Relaxed point defects in PtSnGe (Cmce)

Each is one defect in a periodic cell, named by the atoms that it adds and removes. Nearby atoms may have rearranged, and its site needn't be the most stable one. Unless it was free, the lattice is the bulk crystal's, which may come from another functional.

One interstitial H atom (Ge12HPt12Sn12), relaxed in r2SCAN with the lattice free:
37
Lattice="-0.0367 -6.3465 6.3401 -5.8332 9.5056 -19.0002 0.1777 19.0377 -38.0423" pbc="T T T"
Sn -5.646 24.332 -49.647
Sn -5.615 21.163 -48.538
Sn -5.621 23.191 -46.498
Ge -2.717 20.632 -42.714
Pt -4.13 19.02 -41.195
Ge -2.727 17.47 -39.583
Pt -4.168 15.873 -37.966
Sn -5.691 18.025 -37.03
Ge -2.738 17.455 -36.432
Sn -5.735 14.848 -35.841
Pt -1.345 15.869 -34.847
Ge -2.761 14.257 -33.254
Sn -5.714 13.705 -32.71
Pt -1.358 12.68 -31.667
Pt -4.144 15.857 -31.691
Ge -2.757 14.262 -30.094
Pt -4.178 12.7 -28.531
Ge -2.841 11.098 -26.95
Sn 0.024 10.49 -26.326
Pt -1.397 12.673 -25.371
Sn -5.78 11.673 -24.344
Ge -2.802 11.086 -23.764
Sn -5.721 8.562 -23.208
Pt -1.392 9.481 -22.169
Sn -5.787 10.525 -21.137
Ge -2.819 7.909 -20.587
Sn -5.784 7.357 -20.036
Pt -4.238 9.507 -19.006
Ge -2.82 7.897 -17.458
Pt -4.263 6.28 -15.853
Sn 0.065 7.384 -14.81
Ge -2.848 4.675 -14.267
Pt -1.467 6.332 -12.661
Ge -2.869 4.765 -11.107
Pt -1.353 3.309 -9.629
H -2.44 2.367 -8.698
Ge -3.193 1.297 -7.623
